Relaxed structures from a DFT study of the reaction SiH4(g) + H* → SiH3* + H2(g) (exchange with a surface group; the two bonds swap partners) at a surface Ge atom next to Ge on H-covered Si(001)-2×1

They can include metastable forms and reference structures, such as a clean host or a free molecule. Learned potentials proposed many of the starting structures, and made any amorphous part.

A slab (Ge2H52Si111), relaxed in r2SCAN+rVV10 with the first 64 atoms held:
165
Lattice="15.3748 0 0 0 15.3748 0 0 0 30" pbc="T T F"
H 1.922 0.789 6
H 5.766 0.789 6
H 9.609 0.789 6
H 13.453 0.789 6
H 1.922 3.055 6
H 5.766 3.055 6
H 9.609 3.055 6
H 13.453 3.055 6
H 1.922 4.633 6
H 5.766 4.633 6
H 9.609 4.633 6
H 13.453 4.633 6
H 1.922 6.899 6
H 5.766 6.899 6
H 9.609 6.899 6
H 13.453 6.899 6
H 1.922 8.476 6
H 5.766 8.476 6
H 9.609 8.476 6
H 13.453 8.476 6
H 1.922 10.742 6
H 5.766 10.742 6
H 9.609 10.742 6
H 13.453 10.742 6
H 1.922 12.32 6
H 5.766 12.32 6
H 9.609 12.32 6
H 13.453 12.32 6
H 1.922 14.586 6
H 5.766 14.586 6
H 9.609 14.586 6
H 13.453 14.586 6
Si 1.922 1.922 6.968
Si 5.766 1.922 6.968
Si 9.609 1.922 6.968
Si 13.453 1.922 6.968
Si 1.922 5.766 6.968
Si 5.766 5.766 6.968
Si 9.609 5.766 6.968
Si 13.453 5.766 6.968
Si 1.922 9.609 6.968
Si 5.766 9.609 6.968
Si 9.609 9.609 6.968
Si 13.453 9.609 6.968
Si 1.922 13.453 6.968
Si 5.766 13.453 6.968
Si 9.609 13.453 6.968
Si 13.453 13.453 6.968
Si 0 1.922 8.327
Si 3.844 1.922 8.327
Si 7.687 1.922 8.327
Si 11.531 1.922 8.327
Si 0 5.766 8.327
Si 3.844 5.766 8.327
Si 7.687 5.766 8.327
Si 11.531 5.766 8.327
Si 0 9.609 8.327
Si 3.844 9.609 8.327
Si 7.687 9.609 8.327
Si 11.531 9.609 8.327
Si 0 13.453 8.327
Si 3.844 13.453 8.327
Si 7.687 13.453 8.327
Si 11.531 13.453 8.327
Si 3.877 0 9.684
Si 7.653 0 9.683
Si 11.564 0.001 9.682
Si 15.343 0 9.682
Si 3.876 3.843 9.683
Si 7.655 3.843 9.684
Si 11.563 3.843 9.683
Si 15.343 3.843 9.682
Si 3.879 7.688 9.686
Si 7.655 7.688 9.688
Si 11.561 7.687 9.686
Si 15.342 7.687 9.685
Si 3.876 11.531 9.684
Si 7.655 11.531 9.685
Si 11.562 11.531 9.684
Si 15.344 11.532 9.683
Si 1.922 0.001 10.957
Si 9.609 0.001 10.954
Si 1.922 3.843 10.957
Si 9.609 3.844 10.958
Si 1.923 7.688 10.959
Si 9.608 7.688 10.967
Si 1.922 11.53 10.959
Si 9.609 11.529 10.961
Si 5.765 -0.001 11.126
Si 13.454 0.003 11.121
Si 5.764 3.841 11.123
Si 13.455 3.841 11.122
Si 5.768 7.69 11.133
Si 13.451 7.686 11.125
Si 5.764 11.531 11.126
Si 13.454 11.533 11.121
Si 1.922 1.922 12.274
Si 9.609 1.92 12.272
Si 1.921 5.765 12.273
Si 9.61 5.763 12.279
Si 1.924 9.609 12.277
Si 9.606 9.611 12.286
Si 1.921 13.454 12.273
Si 9.61 13.455 12.27
Si 5.765 1.921 12.527
Si 13.454 1.921 12.525
Si 5.763 5.761 12.526
Si 13.455 5.76 12.523
Si 5.763 9.616 12.537
Si 13.455 9.612 12.52
Si 5.764 13.452 12.529
Si 13.454 13.457 12.519
Si 0.109 1.922 13.766
Si 3.734 1.921 13.768
Si 7.797 1.916 13.765
Si 11.422 1.916 13.763
Si 7.792 5.739 13.764
Si 11.43 5.739 13.764
Si 0.109 5.764 13.765
Si 3.733 5.764 13.767
Si 0.106 9.607 13.763
Si 3.732 9.611 13.779
Si 7.791 9.634 13.78
Si 11.431 9.632 13.763
Si 0.105 13.457 13.762
Si 3.732 13.454 13.769
Si 7.799 13.46 13.765
Si 11.426 13.463 13.759
Si 0.716 0 14.986
Si 3.124 0 14.988
Si 8.407 0 14.987
Si 10.815 0 14.985
Si 0.716 3.843 14.987
Si 3.124 3.843 14.987
Si 8.406 3.829 14.99
Si 10.815 3.829 14.989
Si 0.712 7.686 14.985
Si 3.12 7.684 14.988
Ge 8.37 7.681 15.032
Ge 10.86 7.686 15.029
Si 0.702 11.533 14.979
Si 3.105 11.536 14.985
Si 10.828 11.547 14.983
Si 8.423 11.551 14.988
H 0.178 -0.001 16.378
H 3.659 0.001 16.382
H 7.87 -0.001 16.381
H 11.354 -0.001 16.377
H 0.179 3.843 16.38
H 3.66 3.844 16.381
H 7.868 3.832 16.383
H 11.353 3.83 16.381
H 0.175 7.686 16.378
H 3.649 7.671 16.384
H 5.772 9.782 16.352
H 0.167 11.533 16.374
H 11.365 11.548 16.376
H 3.609 11.553 16.39
H 7.915 11.572 16.391
H 7.82 7.661 16.465
H 11.42 7.686 16.459
Si 5.787 10.072 17.808
H 5.732 11.536 18.025
H 4.612 9.43 18.444
H 7.034 9.531 18.4

A slab (Ge2H52Si111), relaxed in r2SCAN+rVV10 with the first 64 atoms held:
165
Lattice="15.3748 0 0 0 15.3748 0 0 0 30" pbc="T T F"
H 1.922 0.789 6
H 5.766 0.789 6
H 9.609 0.789 6
H 13.453 0.789 6
H 1.922 3.055 6
H 5.766 3.055 6
H 9.609 3.055 6
H 13.453 3.055 6
H 1.922 4.633 6
H 5.766 4.633 6
H 9.609 4.633 6
H 13.453 4.633 6
H 1.922 6.899 6
H 5.766 6.899 6
H 9.609 6.899 6
H 13.453 6.899 6
H 1.922 8.476 6
H 5.766 8.476 6
H 9.609 8.476 6
H 13.453 8.476 6
H 1.922 10.742 6
H 5.766 10.742 6
H 9.609 10.742 6
H 13.453 10.742 6
H 1.922 12.32 6
H 5.766 12.32 6
H 9.609 12.32 6
H 13.453 12.32 6
H 1.922 14.586 6
H 5.766 14.586 6
H 9.609 14.586 6
H 13.453 14.586 6
Si 1.922 1.922 6.968
Si 5.766 1.922 6.968
Si 9.609 1.922 6.968
Si 13.453 1.922 6.968
Si 1.922 5.766 6.968
Si 5.766 5.766 6.968
Si 9.609 5.766 6.968
Si 13.453 5.766 6.968
Si 1.922 9.609 6.968
Si 5.766 9.609 6.968
Si 9.609 9.609 6.968
Si 13.453 9.609 6.968
Si 1.922 13.453 6.968
Si 5.766 13.453 6.968
Si 9.609 13.453 6.968
Si 13.453 13.453 6.968
Si 0 1.922 8.327
Si 3.844 1.922 8.327
Si 7.687 1.922 8.327
Si 11.531 1.922 8.327
Si 0 5.766 8.327
Si 3.844 5.766 8.327
Si 7.687 5.766 8.327
Si 11.531 5.766 8.327
Si 0 9.609 8.327
Si 3.844 9.609 8.327
Si 7.687 9.609 8.327
Si 11.531 9.609 8.327
Si 0 13.453 8.327
Si 3.844 13.453 8.327
Si 7.687 13.453 8.327
Si 11.531 13.453 8.327
Si 3.876 0 9.683
Si 7.653 0 9.682
Si 11.566 -0.001 9.682
Si 15.343 0 9.683
Si 3.876 3.843 9.683
Si 7.655 3.844 9.684
Si 11.563 3.844 9.685
Si 15.342 3.843 9.683
Si 3.878 7.687 9.685
Si 7.657 7.687 9.687
Si 11.562 7.687 9.687
Si 15.34 7.687 9.686
Si 3.875 11.532 9.682
Si 7.655 11.531 9.683
Si 11.564 11.531 9.683
Si 15.343 11.532 9.682
Si 1.922 0 10.958
Si 1.922 3.843 10.958
Si 9.609 3.847 10.961
Si 1.922 7.687 10.958
Si 9.609 7.686 10.968
Si 1.922 11.531 10.958
Si 9.61 11.531 10.957
Si 9.61 15.373 10.952
Si 5.764 -0.001 11.123
Si 13.454 0 11.124
Si 5.764 3.842 11.123
Si 13.454 3.842 11.124
Si 5.768 7.687 11.129
Si 13.45 7.686 11.13
Si 5.764 11.534 11.122
Si 13.455 11.533 11.123
Si 1.922 1.922 12.274
Si 9.61 1.918 12.267
Si 1.921 5.765 12.274
Si 9.608 5.763 12.289
Si 1.922 9.609 12.274
Si 9.61 9.613 12.278
Si 1.922 13.453 12.274
Si 9.609 13.454 12.271
Si 5.763 1.92 12.524
Si 13.454 1.92 12.525
Si 5.764 5.761 12.529
Si 13.453 5.761 12.53
Si 5.763 9.615 12.524
Si 13.456 9.614 12.525
Si 5.765 13.454 12.526
Si 13.454 13.454 12.526
Si 0.109 1.921 13.768
Si 3.734 1.921 13.767
Si 7.797 1.913 13.757
Si 11.421 1.914 13.76
Si 7.789 5.742 13.776
Si 11.427 5.74 13.776
Si 0.11 5.764 13.768
Si 3.733 5.764 13.768
Si 0.11 9.61 13.767
Si 3.734 9.61 13.767
Si 7.791 9.637 13.761
Si 11.428 9.635 13.764
Si 0.109 13.453 13.767
Si 3.734 13.453 13.767
Si 7.796 13.459 13.764
Si 11.422 13.459 13.764
Si 0.718 0 14.987
Si 3.126 0 14.987
Si 8.405 0.001 14.984
Si 10.813 0 14.985
Si 0.718 3.843 14.988
Si 3.126 3.843 14.988
Si 8.404 3.821 14.986
Si 10.814 3.822 14.994
Si 0.718 7.687 14.986
Si 3.127 7.687 14.987
Ge 8.363 7.696 15.032
Ge 10.854 7.693 15.034
Si 0.718 11.531 14.987
Si 3.126 11.532 14.987
Si 8.405 11.546 14.988
Si 10.813 11.546 14.989
H 0.182 -0.001 16.38
H 3.662 0 16.38
H 7.867 0.004 16.377
H 11.351 0.002 16.378
H 0.182 3.842 16.381
H 3.663 3.843 16.381
H 7.851 3.797 16.373
H 11.357 3.807 16.384
H 0.182 7.688 16.38
H 3.663 7.688 16.38
H 0.182 11.531 16.381
H 3.662 11.532 16.381
H 7.866 11.543 16.381
H 11.351 11.545 16.382
H 7.794 7.716 16.458
H 11.418 7.705 16.462
H 9.666 5.774 17.51
H 7.474 5.637 18.523
Si 8.917 5.365 18.722
H 9.126 3.918 18.96
H 9.412 6.14 19.884

A slab (Ge2H52Si111), relaxed in r2SCAN+rVV10 with the first 64 atoms held:
165
Lattice="15.3748 0 0 0 15.3748 0 0 0 30" pbc="T T F"
H 1.922 0.789 6
H 5.766 0.789 6
H 9.609 0.789 6
H 13.453 0.789 6
H 1.922 3.055 6
H 5.766 3.055 6
H 9.609 3.055 6
H 13.453 3.055 6
H 1.922 4.633 6
H 5.766 4.633 6
H 9.609 4.633 6
H 13.453 4.633 6
H 1.922 6.899 6
H 5.766 6.899 6
H 9.609 6.899 6
H 13.453 6.899 6
H 1.922 8.476 6
H 5.766 8.476 6
H 9.609 8.476 6
H 13.453 8.476 6
H 1.922 10.742 6
H 5.766 10.742 6
H 9.609 10.742 6
H 13.453 10.742 6
H 1.922 12.32 6
H 5.766 12.32 6
H 9.609 12.32 6
H 13.453 12.32 6
H 1.922 14.586 6
H 5.766 14.586 6
H 9.609 14.586 6
H 13.453 14.586 6
Si 1.922 1.922 6.968
Si 5.766 1.922 6.968
Si 9.609 1.922 6.968
Si 13.453 1.922 6.968
Si 1.922 5.766 6.968
Si 5.766 5.766 6.968
Si 9.609 5.766 6.968
Si 13.453 5.766 6.968
Si 1.922 9.609 6.968
Si 5.766 9.609 6.968
Si 9.609 9.609 6.968
Si 13.453 9.609 6.968
Si 1.922 13.453 6.968
Si 5.766 13.453 6.968
Si 9.609 13.453 6.968
Si 13.453 13.453 6.968
Si 0 1.922 8.327
Si 3.844 1.922 8.327
Si 7.687 1.922 8.327
Si 11.531 1.922 8.327
Si 0 5.766 8.327
Si 3.844 5.766 8.327
Si 7.687 5.766 8.327
Si 11.531 5.766 8.327
Si 0 9.609 8.327
Si 3.844 9.609 8.327
Si 7.687 9.609 8.327
Si 11.531 9.609 8.327
Si 0 13.453 8.327
Si 3.844 13.453 8.327
Si 7.687 13.453 8.327
Si 11.531 13.453 8.327
Si 3.876 0 9.683
Si 7.654 0 9.683
Si 11.566 0 9.683
Si 15.343 0 9.684
Si 3.875 3.843 9.682
Si 7.655 3.843 9.684
Si 11.564 3.843 9.684
Si 15.343 3.843 9.683
Si 3.877 7.687 9.685
Si 7.657 7.687 9.687
Si 11.562 7.688 9.687
Si 15.341 7.688 9.685
Si 3.875 11.532 9.683
Si 7.655 11.531 9.684
Si 11.564 11.531 9.684
Si 15.343 11.532 9.683
Si 1.922 0 10.958
Si 9.61 0.001 10.954
Si 1.922 3.844 10.958
Si 9.61 3.844 10.958
Si 1.922 7.687 10.958
Si 9.609 7.688 10.967
Si 1.922 11.531 10.958
Si 9.609 11.53 10.96
Si 5.764 0 11.124
Si 13.454 0 11.125
Si 5.764 3.841 11.122
Si 13.455 3.842 11.124
Si 5.767 7.688 11.128
Si 13.451 7.688 11.129
Si 5.764 11.533 11.122
Si 13.454 11.533 11.124
Si 1.922 1.922 12.274
Si 9.609 1.921 12.272
Si 1.922 5.765 12.274
Si 9.611 5.762 12.279
Si 1.921 9.609 12.274
Si 9.608 9.612 12.284
Si 1.922 13.453 12.274
Si 9.611 13.455 12.269
Si 5.765 1.921 12.526
Si 13.454 1.921 12.527
Si 5.763 5.76 12.524
Si 13.455 5.761 12.527
Si 5.762 9.614 12.526
Si 13.455 9.614 12.528
Si 5.764 13.454 12.524
Si 13.454 13.454 12.527
Si 0.109 1.922 13.767
Si 3.735 1.922 13.767
Si 7.796 1.916 13.764
Si 11.422 1.916 13.765
Si 7.791 5.738 13.76
Si 11.428 5.741 13.767
Si 0.11 5.765 13.768
Si 3.734 5.764 13.768
Si 0.11 9.61 13.768
Si 3.734 9.61 13.768
Si 7.788 9.635 13.769
Si 11.426 9.634 13.769
Si 0.11 13.453 13.768
Si 3.735 13.453 13.767
Si 7.797 13.461 13.759
Si 11.422 13.459 13.764
Si 0.719 0 14.987
Si 3.127 0 14.987
Si 8.404 -0.001 14.985
Si 10.812 0 14.986
Si 0.718 3.843 14.988
Si 3.126 3.843 14.987
Si 8.404 3.83 14.989
Si 10.813 3.829 14.99
Si 0.718 7.687 14.987
Si 3.128 7.688 14.986
Ge 8.362 7.683 15.026
Ge 10.852 7.687 15.032
Si 0.719 11.532 14.988
Si 3.127 11.532 14.988
Si 10.811 11.547 14.991
Si 8.403 11.551 14.987
H 0.182 0 16.38
H 3.663 0.001 16.381
H 11.349 0 16.379
H 0.182 3.842 16.381
H 3.662 3.843 16.381
H 7.865 3.834 16.381
H 11.35 3.83 16.383
H 0.183 7.687 16.381
H 3.664 7.689 16.38
H 0.182 11.531 16.382
H 3.663 11.532 16.381
H 11.348 11.547 16.385
H 7.859 11.565 16.376
H 7.866 15.371 16.378
H 7.797 7.665 16.452
H 11.408 7.686 16.464
H 8.455 9.65 18.418
H 6.283 10.714 18.521
H 6.459 8.306 18.667
Si 7.105 9.589 19.027
H 7.224 9.685 20.501

A slab (Ge2H50Si111), relaxed in r2SCAN+rVV10 with the first 64 atoms held:
163
Lattice="15.3748 0 0 0 15.3748 0 0 0 30" pbc="T T F"
H 1.922 0.789 6
H 5.766 0.789 6
H 9.609 0.789 6
H 13.453 0.789 6
H 1.922 3.055 6
H 5.766 3.055 6
H 9.609 3.055 6
H 13.453 3.055 6
H 1.922 4.633 6
H 5.766 4.633 6
H 9.609 4.633 6
H 13.453 4.633 6
H 1.922 6.899 6
H 5.766 6.899 6
H 9.609 6.899 6
H 13.453 6.899 6
H 1.922 8.476 6
H 5.766 8.476 6
H 9.609 8.476 6
H 13.453 8.476 6
H 1.922 10.742 6
H 5.766 10.742 6
H 9.609 10.742 6
H 13.453 10.742 6
H 1.922 12.32 6
H 5.766 12.32 6
H 9.609 12.32 6
H 13.453 12.32 6
H 1.922 14.586 6
H 5.766 14.586 6
H 9.609 14.586 6
H 13.453 14.586 6
Si 1.922 1.922 6.968
Si 5.766 1.922 6.968
Si 9.609 1.922 6.968
Si 13.453 1.922 6.968
Si 1.922 5.766 6.968
Si 5.766 5.766 6.968
Si 9.609 5.766 6.968
Si 13.453 5.766 6.968
Si 1.922 9.609 6.968
Si 5.766 9.609 6.968
Si 9.609 9.609 6.968
Si 13.453 9.609 6.968
Si 1.922 13.453 6.968
Si 5.766 13.453 6.968
Si 9.609 13.453 6.968
Si 13.453 13.453 6.968
Si 0 1.922 8.327
Si 3.844 1.922 8.327
Si 7.687 1.922 8.327
Si 11.531 1.922 8.327
Si 0 5.766 8.327
Si 3.844 5.766 8.327
Si 7.687 5.766 8.327
Si 11.531 5.766 8.327
Si 0 9.609 8.327
Si 3.844 9.609 8.327
Si 7.687 9.609 8.327
Si 11.531 9.609 8.327
Si 0 13.453 8.327
Si 3.844 13.453 8.327
Si 7.687 13.453 8.327
Si 11.531 13.453 8.327
Si 3.876 0 9.684
Si 7.654 0 9.684
Si 11.564 0.001 9.683
Si 15.342 0 9.684
Si 3.877 3.844 9.682
Si 7.655 3.843 9.684
Si 11.564 3.843 9.683
Si 15.344 3.843 9.683
Si 3.877 7.687 9.686
Si 7.655 7.687 9.687
Si 11.562 7.688 9.686
Si 15.341 7.688 9.686
Si 3.877 11.531 9.683
Si 7.655 11.531 9.685
Si 11.563 11.532 9.684
Si 15.344 11.532 9.683
Si 1.922 0 10.958
Si 9.609 0 10.956
Si 1.923 3.845 10.959
Si 9.611 3.842 10.957
Si 1.922 7.687 10.957
Si 9.609 7.687 10.965
Si 1.922 11.532 10.958
Si 9.609 11.53 10.959
Si 5.764 0.001 11.125
Si 13.454 0.001 11.124
Si 5.765 3.842 11.123
Si 13.455 3.841 11.122
Si 5.766 7.686 11.13
Si 13.45 7.688 11.128
Si 5.765 11.533 11.125
Si 13.454 11.536 11.122
Si 1.922 1.923 12.272
Si 9.609 1.921 12.273
Si 1.923 5.766 12.275
Si 9.611 5.762 12.275
Si 1.921 9.61 12.273
Si 9.607 9.61 12.281
Si 1.922 13.453 12.274
Si 9.61 13.454 12.271
Si 5.764 1.922 12.527
Si 13.454 1.921 12.526
Si 5.764 5.761 12.528
Si 13.454 5.759 12.524
Si 5.762 9.612 12.528
Si 13.454 9.616 12.523
Si 5.764 13.453 12.526
Si 13.453 13.454 12.526
Si 0.109 1.922 13.766
Si 3.733 1.922 13.767
Si 7.796 1.916 13.765
Si 11.421 1.917 13.765
Si 7.796 5.745 13.76
Si 11.428 5.738 13.764
Si 0.108 5.764 13.765
Si 3.734 5.767 13.77
Si 0.107 9.613 13.763
Si 3.733 9.61 13.768
Si 7.79 9.63 13.768
Si 11.425 9.638 13.764
Si 0.11 13.454 13.767
Si 3.734 13.452 13.767
Si 7.796 13.457 13.763
Si 11.422 13.458 13.763
Si 0.717 0.001 14.987
Si 3.126 0.001 14.986
Si 8.405 -0.001 14.985
Si 10.813 0 14.985
Si 0.717 3.844 14.988
Si 3.125 3.844 14.989
Si 8.404 3.832 14.987
Si 10.813 3.829 14.99
Si 0.711 7.689 14.982
Si 3.119 7.689 14.988
Ge 8.355 7.685 15.049
Ge 10.851 7.688 15.021
Si 0.718 11.532 14.987
Si 3.125 11.531 14.988
Si 8.403 11.546 14.989
Si 10.812 11.545 14.991
H 0.184 0.001 16.381
H 3.661 -0.001 16.38
H 11.351 0.002 16.378
H 0.182 3.846 16.381
H 3.664 3.845 16.382
H 7.865 3.833 16.38
H 11.351 3.83 16.383
H 0.177 7.688 16.376
H 3.64 7.691 16.386
H 0.182 11.531 16.381
H 3.663 11.531 16.381
H 11.349 11.541 16.384
H 7.863 11.553 16.381
H 7.867 15.371 16.378
H 11.406 7.687 16.454
H 6.1 7.354 17.307
Si 7.559 7.627 17.281
H 7.82 8.928 17.948
H 8.265 6.555 18.025
